Relaxed structures from a DFT study of one Hf atom on free-standing graphene with a divacancy whose 4 rim atoms are replaced by O

They can include metastable forms and reference structures, such as a clean host or a free molecule. Learned potentials proposed many of the starting structures, and made any amorphous part.

A slab (C66HfO4, net moment 2 μB), relaxed in r2SCAN+rVV10:
71
Lattice="14.7285 0 0 -7.3642 12.7552 0 0 0 14" pbc="T T F"
O -0.206 1.777 6.061
O 5.716 12.059 6.055
C 0.709 2.456 6.784
C 5.589 10.917 6.764
O 7.956 10.908 7.024
O 1.893 0.41 7.065
C 1.9 1.8 7.1
C 0.605 3.87 7.115
C 6.755 10.208 7.06
C 4.314 10.298 7.102
C 4.293 8.878 7.23
C -5.557 10.251 7.159
C -4.363 11.021 7.194
C -4.294 12.441 7.192
C 4.28 0.363 7.329
C 3.087 2.5 7.33
C 3.059 3.912 7.325
C -0.627 4.562 7.316
C 1.822 4.599 7.251
C -0.625 5.994 7.324
C 1.825 6.024 7.301
C 0.599 6.728 7.282
C 3.053 6.741 7.331
C -1.849 8.149 7.339
C 5.506 8.148 7.287
C 7.963 8.136 7.342
C -4.303 8.155 7.338
C 0.606 8.153 7.291
C 3.06 8.164 7.293
C 6.744 8.829 7.279
C -3.085 8.872 7.317
C -0.622 8.862 7.319
C 1.837 8.873 7.283
C 9.19 8.863 7.278
C -3.104 10.294 7.282
C 1.86 10.299 7.335
C -1.864 10.99 7.341
C 3.1 11.017 7.322
Hf 13.783 0.547 7.443
C 4.296 1.79 7.4
C 4.281 4.619 7.401
C 4.278 6.033 7.372
C 6.729 6.032 7.448
C -1.851 6.727 7.381
C 5.504 6.737 7.376
C 7.961 6.736 7.429
C 10.421 6.738 7.428
C -0.619 10.281 7.357
C 0.612 10.993 7.407
C -1.853 12.402 7.385
C 6.736 0.359 7.478
C 6.73 1.779 7.527
C 5.508 2.491 7.48
C 5.503 3.911 7.477
C 6.727 4.619 7.511
C -3.081 6.019 7.458
C 9.189 6.034 7.48
C 0.609 12.412 7.496
C 9.199 0.365 7.614
C 7.942 2.492 7.601
C -1.855 3.851 7.607
C 7.951 3.912 7.578
C 9.177 4.629 7.575
C 11.647 4.604 7.586
C 3.101 12.435 7.622
C 9.166 1.785 7.675
C 10.401 3.923 7.655
C 10.361 2.521 7.753
C 11.633 0.405 7.927
C 11.572 1.822 7.945
C 12.83 2.479 7.918

A slab (C66HfO4), relaxed in r2SCAN+rVV10:
71
Lattice="14.7285 0 0 -7.3642 12.7552 0 0 0 14" pbc="T T F"
C 3.078 3.919 6.345
C 1.853 4.627 6.346
C 4.313 4.614 6.324
C 1.837 6.043 6.325
C 4.299 6.021 6.3
C 3.063 6.735 6.301
C 5.525 6.713 6.323
C 3.049 8.142 6.324
C 5.509 8.129 6.342
C 4.283 8.836 6.343
C 6.748 0.359 6.449
C 6.771 1.773 6.435
C 3.095 2.516 6.428
C 5.542 2.483 6.42
C 8.008 2.471 6.433
C 0.629 3.94 6.428
C 5.538 3.901 6.364
C 8.002 3.883 6.413
C 6.767 4.596 6.372
C 9.227 4.584 6.432
C -3.065 6.025 6.448
C -0.623 6.043 6.421
C 6.755 6.008 6.363
C 9.214 6.004 6.434
C 0.607 6.748 6.366
C 7.984 6.713 6.418
C 10.427 6.731 6.448
C -1.852 6.752 6.436
C -1.866 8.172 6.434
C 0.595 8.16 6.375
C 6.732 8.816 6.425
C -0.641 8.873 6.415
C 1.823 8.855 6.365
C 4.267 10.24 6.426
C -0.646 10.284 6.434
C 1.819 10.272 6.42
C 0.59 10.983 6.436
C 0.613 12.396 6.448
C 9.213 0.339 6.469
C 4.287 0.38 6.513
C 11.748 1.72 6.539
C 4.317 1.794 6.466
C 9.241 1.758 6.462
C 1.868 1.855 6.516
C 0.67 2.547 6.516
C 10.481 2.452 6.48
C -1.817 3.904 6.513
C 10.462 3.872 6.462
C -0.607 4.637 6.467
C 11.677 4.606 6.47
C -4.315 8.15 6.469
C 7.969 8.119 6.464
C -3.101 8.884 6.463
C 9.178 8.852 6.511
C 6.692 10.209 6.514
C -3.119 10.304 6.481
C 5.493 10.901 6.514
C -4.386 11.035 6.54
C -1.88 10.998 6.463
C 3.044 10.962 6.465
C -1.852 12.417 6.47
C 3.075 12.376 6.512
C 11.642 0.322 6.567
C 12.905 2.511 6.568
C -5.544 10.244 6.567
C -4.28 12.433 6.568
O 1.858 0.465 6.78
O -0.529 1.843 6.78
O 7.89 10.912 6.781
O 5.503 12.29 6.781
Hf 14.727 0 7.7

A slab (C66HfO4, net moment 1 μB), relaxed in r2SCAN+rVV10:
71
Lattice="14.7285 0 0 -7.3642 12.7552 0 0 0 14" pbc="T T F"
O 13.168 1.828 5.569
O 5.855 11.781 6.413
Hf 13.626 0.961 7.031
C 5.654 10.813 7.241
C 4.359 10.266 7.628
O 7.989 10.855 7.648
C 6.801 10.153 7.718
C 3.133 11.015 7.764
O 1.897 0.404 7.858
C 0.629 2.424 7.918
C 1.866 8.877 7.935
C 4.323 8.864 7.896
C -5.55 10.245 7.89
C 1.893 10.305 7.884
C -4.353 11.026 7.92
C -4.299 12.451 7.913
C 4.294 0.369 8.003
C 1.863 1.806 7.967
C 5.526 8.133 8.041
C 0.637 8.166 8.014
C 3.086 8.161 7.982
C 6.767 8.81 8.035
C -0.597 8.877 8.032
C -3.09 10.305 8.004
C -0.596 10.293 8.002
C -1.845 10.998 8.007
C 0.643 11.004 7.975
C -1.838 12.41 8.025
C 3.128 12.452 7.975
C 6.758 0.365 8.087
C 9.229 0.372 8.121
C 11.678 0.434 8.101
C 4.309 1.79 8.073
C 3.087 2.495 8.062
C 0.618 3.851 8.067
C 3.069 3.906 8.1
C 1.835 4.599 8.086
C 1.845 6.027 8.088
C 4.297 6.025 8.14
C 0.629 6.746 8.08
C 3.074 6.741 8.078
C -1.829 8.171 8.113
C -3.067 8.887 8.091
C 9.208 8.857 8.08
C 0.635 12.42 8.053
C 6.753 1.779 8.172
C 5.524 2.489 8.159
C 5.52 3.906 8.208
C -0.595 4.611 8.211
C 4.297 4.612 8.158
C -0.596 6.025 8.172
C 5.522 6.729 8.163
C -1.83 6.753 8.207
C 7.989 8.123 8.155
C -4.284 8.169 8.163
C 9.204 1.786 8.271
C 7.972 2.491 8.267
C 7.974 3.909 8.324
C 6.744 4.614 8.278
C 6.747 6.024 8.257
C 9.211 6.039 8.324
C -3.062 6.053 8.303
C 7.981 6.731 8.266
C 10.436 6.758 8.279
C 11.63 1.806 8.391
C 10.4 2.524 8.381
C 12.815 2.563 8.431
C -1.842 3.928 8.385
C 10.425 3.93 8.412
C 9.197 4.63 8.372
C 11.653 4.645 8.395

A slab (C66HfO4, net moment 2 μB), relaxed in r2SCAN+rVV10:
71
Lattice="14.7285 0 0 -7.3642 12.7552 0 0 0 14" pbc="T T F"
O 0.209 1.072 5.607
Hf -0.169 0.831 7.31
C 12.898 2.393 7.643
C 11.647 1.747 7.735
O 5.426 12.368 7.747
C 11.558 0.335 7.769
C 10.412 2.466 7.826
C -1.829 3.807 7.817
C 10.431 3.886 7.839
C 11.669 4.571 7.848
C 5.478 10.964 7.83
O 7.901 11.006 7.826
C 3.022 12.385 7.85
C 9.164 0.357 7.896
C 9.187 1.77 7.889
C 7.977 3.913 7.945
C 9.203 4.617 7.883
C -3.077 6.006 7.89
C 9.197 6.036 7.887
C -1.856 6.72 7.929
C 10.422 6.742 7.887
C 7.967 6.76 7.908
C -1.871 8.147 7.948
C -4.322 8.173 7.907
C 5.5 8.17 7.948
C 7.945 8.172 7.885
C -3.107 8.884 7.939
C 6.72 8.88 7.895
C 9.167 8.906 7.889
C -5.587 10.304 7.912
C 1.802 10.265 7.948
C 4.253 10.269 7.886
C 6.698 10.296 7.854
C 3.021 10.961 7.893
C 6.729 0.364 8.014
C 6.758 1.786 8.029
C 7.97 2.493 7.955
C -0.601 4.558 7.99
C 6.757 4.633 8.008
C -0.624 5.984 7.99
C 6.745 6.049 7.972
C 5.519 6.756 8.003
C 0.581 8.139 8.011
C 3.04 8.156 8.009
C 1.806 8.849 7.994
C -0.647 8.855 7.979
C 4.267 8.861 7.951
C -3.131 10.311 7.985
C -0.654 10.275 7.982
C -1.889 10.998 8.006
C 0.57 10.981 7.962
C -4.388 11.057 8.011
C -1.862 12.411 8.049
C 0.581 12.401 7.954
C 4.287 0.385 8.145
C 5.55 2.51 8.122
C 5.539 3.931 8.108
C 1.835 6.037 8.127
C 4.298 6.055 8.088
C 0.595 6.72 8.053
C 3.058 6.746 8.082
C -4.296 12.471 8.147
C 4.345 1.814 8.213
C 0.645 3.885 8.215
C 1.853 4.628 8.234
C 4.319 4.647 8.163
O 1.909 0.456 8.341
C 3.162 2.542 8.314
C 3.101 3.948 8.264
C 1.946 1.895 8.393
C 0.732 2.48 8.352

A slab (C66HfO4, net moment 2 μB), relaxed in r2SCAN+rVV10:
71
Lattice="14.7285 0 0 -7.3642 12.7552 0 0 0 14" pbc="T T F"
O 13.537 1.642 5.82
C 12.723 2.464 6.547
C 5.648 11 6.584
C 6.735 10.199 6.672
O 7.998 10.921 6.664
C -1.85 3.85 6.756
C 6.775 8.811 6.814
C 4.38 10.319 6.834
C 10.407 3.922 6.933
C -0.594 4.534 6.903
C 11.654 4.591 6.894
C -3.056 6.009 6.919
C -0.593 5.97 6.92
C 6.751 6.022 6.947
C 9.21 6.027 6.932
C -1.82 6.708 6.907
C 5.528 6.725 6.929
C 7.984 6.726 6.914
C 10.445 6.728 6.928
C -4.274 8.146 6.922
C -1.816 8.131 6.944
C 5.534 8.139 6.854
C 7.99 8.124 6.858
C -3.052 8.854 6.947
C 4.327 8.881 6.869
C 9.218 8.857 6.868
C -5.516 10.248 6.851
Hf 14.26 0.269 6.992
C 11.56 1.829 7.021
C 10.361 2.522 7.029
C 7.966 3.904 7.021
C 6.747 4.608 7.011
C 9.19 4.623 6.96
C 1.851 5.996 7.016
C 4.304 6.018 6.99
C 0.629 6.705 6.978
C 3.08 6.724 6.984
C 0.64 8.134 6.985
C 3.096 8.153 6.951
C -0.588 8.843 6.988
C 1.872 8.857 6.991
C -3.067 10.274 6.989
C -0.585 10.262 7.04
C -4.326 11.001 6.987
C -1.83 10.972 7.038
C 4.303 0.343 7.118
C 6.761 0.345 7.085
C 9.216 0.366 7.136
C 4.324 1.773 7.132
C 6.751 1.766 7.092
C 9.172 1.781 7.118
C 5.532 2.478 7.094
C 7.956 2.486 7.085
C 0.618 3.802 7.14
C 3.082 3.893 7.121
C 5.525 3.898 7.059
C 1.837 4.566 7.101
C 4.304 4.605 7.057
C 1.898 10.282 7.062
C 0.645 10.976 7.085
C 3.141 11 7.085
C -4.268 12.408 7.124
C -1.827 12.383 7.072
C 0.633 12.397 7.094
C 3.122 2.482 7.163
O 1.905 0.368 7.306
C 1.899 1.822 7.299
C 3.107 12.428 7.258
C 0.662 2.363 7.388
C 11.594 0.496 7.475
O 12.723 0.188 8.18

A slab (C66HfO4, net moment 2 μB), relaxed in r2SCAN+rVV10:
71
Lattice="14.7285 0 0 -7.3642 12.7552 0 0 0 14" pbc="T T F"
O -0.106 1.692 5.577
C 0.748 2.439 6.299
C 0.612 3.86 6.626
O 1.901 0.405 6.703
C 1.916 1.797 6.7
C 11.588 0.427 6.824
C -0.622 4.575 6.799
C 1.823 4.596 6.815
C 3.092 2.503 6.933
C 3.06 3.914 6.902
C 11.632 4.621 6.941
C -3.087 6.034 6.902
C -0.622 6.003 6.867
C 1.824 6.022 6.909
C 9.183 6.041 6.925
C -1.852 6.734 6.915
C 0.601 6.732 6.904
C 7.956 6.739 6.929
C 10.414 6.749 6.906
C -4.308 8.165 6.928
C -4.303 12.445 6.92
C 4.276 0.366 7.001
Hf 13.678 0.608 7.008
C 4.298 1.793 7.012
C 6.724 1.781 7.046
C 9.153 1.791 7.01
C 11.56 1.83 7.009
C 5.506 2.496 7.03
C 7.933 2.497 7.012
C 10.344 2.531 7.002
C -1.87 3.884 6.985
C 5.502 3.914 6.997
C 7.945 3.916 6.984
C 10.39 3.933 6.985
C 4.28 4.621 6.965
C 6.723 4.622 6.978
C 9.168 4.636 6.965
C 4.277 6.034 6.977
C 6.725 6.033 6.955
C 3.052 6.741 6.982
C 5.502 6.737 6.988
C 7.96 8.136 6.95
C -1.852 8.155 6.956
C 0.606 8.153 6.993
C 6.742 8.825 7.031
C -3.089 8.878 6.961
C -0.624 8.863 6.994
C 9.185 8.868 6.971
C -3.109 10.298 6.991
C -0.624 10.281 7.031
C -4.371 11.026 6.99
C -1.869 10.991 7.022
C 3.067 12.433 7.022
C 6.727 0.361 7.073
C 9.179 0.371 7.058
C 5.504 8.147 7.058
C 3.061 8.163 7.064
C 1.834 8.868 7.079
C -5.565 10.259 7.057
C 1.854 10.292 7.124
C 0.606 10.992 7.076
C -1.861 12.403 7.05
C 0.595 12.411 7.088
C 12.789 2.508 7.194
C 4.296 8.876 7.157
C 3.092 11.005 7.197
C 6.766 10.195 7.276
O 7.963 10.903 7.277
C 4.327 10.292 7.36
C 5.627 10.88 7.689
O 5.849 11.985 8.423

A slab (C66HfO4, net moment 1 μB), relaxed in r2SCAN+rVV10:
71
Lattice="14.7285 0 0 -7.3642 12.7552 0 0 0 14" pbc="T T F"
C 9.173 0.338 5.599
C 11.558 0.373 5.571
C 6.744 1.755 5.646
C 9.178 1.758 5.579
C 11.62 1.777 5.609
C 7.958 2.472 5.607
C 10.383 2.483 5.615
C 3.047 12.384 5.615
C 6.735 0.335 5.697
C 5.529 2.475 5.692
C 5.524 3.897 5.701
C 7.971 3.892 5.655
C 10.424 3.888 5.725
C 6.744 4.604 5.692
C 9.197 4.602 5.722
C 0.596 12.378 5.685
C 4.327 1.771 5.799
C 4.302 4.605 5.794
C 4.299 6.018 5.827
C 6.746 6.018 5.77
C 9.204 6.013 5.821
C 5.523 6.724 5.817
C 7.975 6.722 5.83
C 1.853 10.256 5.823
C 0.606 10.961 5.785
C 3.079 10.962 5.788
C -1.848 12.377 5.81
C 4.301 0.349 5.883
C 12.832 2.423 5.895
C 3.121 2.486 5.918
C 3.087 3.899 5.915
C 11.661 4.573 5.876
C -3.07 5.992 5.944
C 3.068 6.719 5.896
C 10.432 6.716 5.909
C 3.072 8.141 5.898
C 5.521 8.141 5.885
C 7.973 8.124 5.92
C 1.841 8.835 5.911
C 6.752 8.83 5.93
C 4.304 8.863 5.903
C -0.622 10.25 5.877
C 4.343 10.291 5.929
C -1.861 10.965 5.893
C -1.851 3.818 6.019
C 1.844 5.999 5.992
C -1.84 6.693 6.02
C -4.297 8.139 5.97
C -1.843 8.122 5.992
C 0.615 8.118 5.977
C -0.617 8.831 5.962
C 9.196 8.848 5.989
C -3.078 8.85 5.986
C 6.736 10.235 6.028
C -3.101 10.275 5.981
C 1.854 4.575 6.071
C -0.609 5.96 6.105
C 0.615 6.697 6.051
C -5.564 10.249 6.074
O 7.968 10.907 6.132
C -4.356 11.009 6.059
C 5.585 10.994 6.08
C -4.279 12.436 6.078
C 1.976 1.785 6.243
C -0.603 4.532 6.223
O 1.962 0.406 6.317
C 0.66 3.844 6.348
C 0.836 2.449 6.733
Hf 13.355 0.474 6.962
O 0.106 1.791 7.567
O 12.382 0.44 8.429

A slab (C66HfO4, net moment 2 μB), relaxed in r2SCAN+rVV10:
71
Lattice="14.7285 0 0 -7.3642 12.7552 0 0 0 14" pbc="T T F"
O -0.082 1.696 5.574
C 0.76 2.44 6.312
C 0.618 3.86 6.641
O 1.905 0.405 6.734
C 1.921 1.796 6.733
C 11.587 0.421 6.8
C -0.618 4.573 6.8
C 1.827 4.595 6.851
C 11.634 4.618 6.939
C -3.086 6.032 6.914
C -0.619 6.001 6.878
C 1.827 6.021 6.946
C -1.85 6.732 6.928
C 0.603 6.731 6.928
C 10.416 6.747 6.937
C 4.277 0.364 7.045
Hf 13.677 0.602 6.984
C 9.154 1.788 7.019
C 11.56 1.826 6.982
C 3.094 2.502 6.982
C 7.934 2.495 7.045
C 10.345 2.528 6.994
C -1.868 3.88 6.97
C 3.063 3.913 6.955
C 7.947 3.914 7.027
C 10.392 3.93 6.989
C 4.282 4.62 7.029
C 6.724 4.62 7.04
C 9.17 4.633 6.995
C 4.279 6.032 7.042
C 6.727 6.031 7.024
C 9.185 6.039 6.967
C 3.054 6.74 7.033
C 7.958 6.736 6.99
C 7.962 8.134 7.011
C -4.306 8.163 6.964
C -1.85 8.153 6.978
C 0.608 8.152 7.018
C -3.087 8.875 6.991
C -0.622 8.861 7.017
C 9.187 8.866 7.018
C -3.108 10.296 7.024
C -4.369 11.025 7.026
C -4.301 12.443 6.957
C 3.066 12.43 7.018
C 6.728 0.36 7.109
C 9.179 0.369 7.065
C 4.299 1.791 7.066
C 6.725 1.779 7.089
C 5.507 2.494 7.088
C 5.503 3.912 7.063
C 5.504 6.736 7.058
C 5.506 8.146 7.122
C 3.063 8.163 7.108
C 6.745 8.823 7.092
C 1.836 8.867 7.109
C -5.564 10.257 7.098
C -0.623 10.279 7.057
C 1.856 10.29 7.146
C -1.867 10.989 7.054
C 0.608 10.99 7.098
C -1.86 12.401 7.089
C 0.596 12.41 7.11
C 12.789 2.502 7.163
C 4.297 8.877 7.204
C 3.093 11.005 7.211
C 6.768 10.196 7.319
O 7.966 10.904 7.315
C 4.328 10.295 7.388
C 5.627 10.89 7.712
O 5.847 12.009 8.426

A slab (C66HfO4, net moment 2 μB), relaxed in r2SCAN+rVV10:
71
Lattice="14.7285 0 0 -7.3642 12.7552 0 0 0 14" pbc="T T F"
O 0.825 0.704 5.6
Hf 0.805 0.258 7.303
C -4.376 12.356 7.64
C -4.311 10.95 7.742
C 4.212 0.311 7.812
C -5.489 10.167 7.784
C -3.07 10.24 7.841
C 6.756 10.217 7.849
O 7.997 10.873 7.755
C -1.85 10.966 7.847
O 5.58 12.335 7.83
C -1.875 12.382 7.846
C 6.74 0.329 7.887
C 9.239 0.335 7.907
C 11.716 0.304 7.915
C 6.748 1.744 7.929
C 9.247 1.742 7.942
C -4.273 8.106 7.929
C 7.982 8.088 7.925
C -3.061 8.833 7.918
C 6.767 8.808 7.916
C 9.215 8.8 7.877
C 4.33 10.25 7.918
C -0.603 10.269 7.9
C 1.871 10.269 7.928
C 5.567 10.939 7.87
C 0.629 10.973 7.898
C 3.104 10.957 7.899
C 0.628 12.388 7.888
C 3.129 12.382 7.892
C 4.248 1.749 7.989
C 11.769 1.719 8.016
C 5.495 2.442 7.996
C 7.991 2.445 7.954
C 10.495 2.434 7.993
C 7.992 3.857 7.996
C 10.469 3.854 8.026
C 6.758 4.563 8.036
C 9.225 4.562 8.007
C 6.76 5.98 8.029
C 9.224 5.975 7.996
C 5.543 6.702 8.048
C 7.989 6.685 7.983
C 10.449 6.695 7.992
C -1.826 8.14 7.991
C 3.091 8.148 8.043
C 5.54 8.117 7.988
C 0.633 8.159 8.047
C 4.326 8.839 7.983
C -0.6 8.856 7.976
C 1.866 8.856 8.006
C 5.522 3.866 8.074
C 11.679 4.584 8.078
C -3.05 6.001 8.052
C 4.314 6.012 8.123
C -1.832 6.737 8.07
C 3.095 6.74 8.132
C 3.042 2.49 8.22
C 12.948 2.504 8.157
C -1.81 3.895 8.17
C 4.311 4.598 8.157
C -0.602 4.66 8.247
C -0.602 6.052 8.164
C 1.865 6.054 8.206
C 0.635 6.753 8.152
O -0.559 1.869 8.34
C 1.781 1.862 8.345
C 3.081 3.908 8.257
C 0.62 3.998 8.341
C 1.869 4.65 8.297
C 0.668 2.621 8.4

A slab (C66HfO4, net moment 2 μB), relaxed in r2SCAN+rVV10:
71
Lattice="14.7285 0 0 -7.3642 12.7552 0 0 0 14" pbc="T T F"
O -0.581 1.868 5.896
C 1.762 1.876 5.997
C 0.627 2.628 5.954
C 0.594 4.003 6.028
C 3.026 2.501 6.135
C 3.058 3.913 6.124
C -0.631 4.671 6.11
C 1.843 4.653 6.092
C 12.915 2.515 6.163
C -1.833 3.904 6.174
C 4.291 4.609 6.207
C 4.293 6.02 6.243
C -0.628 6.06 6.215
C 1.841 6.061 6.188
C 0.609 6.762 6.242
C 11.747 1.728 6.297
C 4.239 1.751 6.328
C 10.472 2.444 6.321
C 5.488 2.456 6.312
C 7.977 2.457 6.347
C 5.506 3.877 6.255
C 7.975 3.866 6.309
C 10.447 3.864 6.298
C 6.74 4.575 6.28
C 9.207 4.57 6.307
C 11.658 4.595 6.27
C -3.071 6.01 6.306
C 6.74 5.99 6.288
C 9.204 5.985 6.318
C -1.856 6.746 6.306
C 3.07 6.748 6.252
C 5.522 6.713 6.289
C 7.969 6.694 6.316
C 10.425 6.701 6.344
C 5.522 8.131 6.336
C 0.607 8.168 6.348
C 3.067 8.157 6.332
C 6.72 0.343 6.431
C 9.217 0.342 6.406
C 11.689 0.319 6.394
C 6.73 1.755 6.37
C 9.227 1.752 6.364
C -4.3 8.115 6.403
C -1.85 8.149 6.391
C 7.965 8.099 6.35
C -3.086 8.84 6.445
C 6.748 8.825 6.363
C 9.19 8.801 6.408
C -0.628 8.867 6.415
C 1.842 8.865 6.379
C 4.305 8.853 6.361
C 6.732 10.233 6.407
C 1.844 10.281 6.438
C 4.308 10.262 6.414
O 7.984 10.915 6.427
C 3.077 10.969 6.445
C 5.544 10.955 6.433
C 0.607 12.396 6.439
C 3.105 12.391 6.428
C 4.219 0.346 6.516
C -5.501 10.182 6.487
C -3.095 10.246 6.537
C -0.635 10.282 6.478
C -1.873 10.976 6.533
C 0.603 10.984 6.461
O 5.573 12.347 6.513
C -1.899 12.402 6.502
C -4.342 10.926 6.614
C -4.405 12.364 6.764
Hf 0.852 0.251 6.916
O 2.283 0 8.104
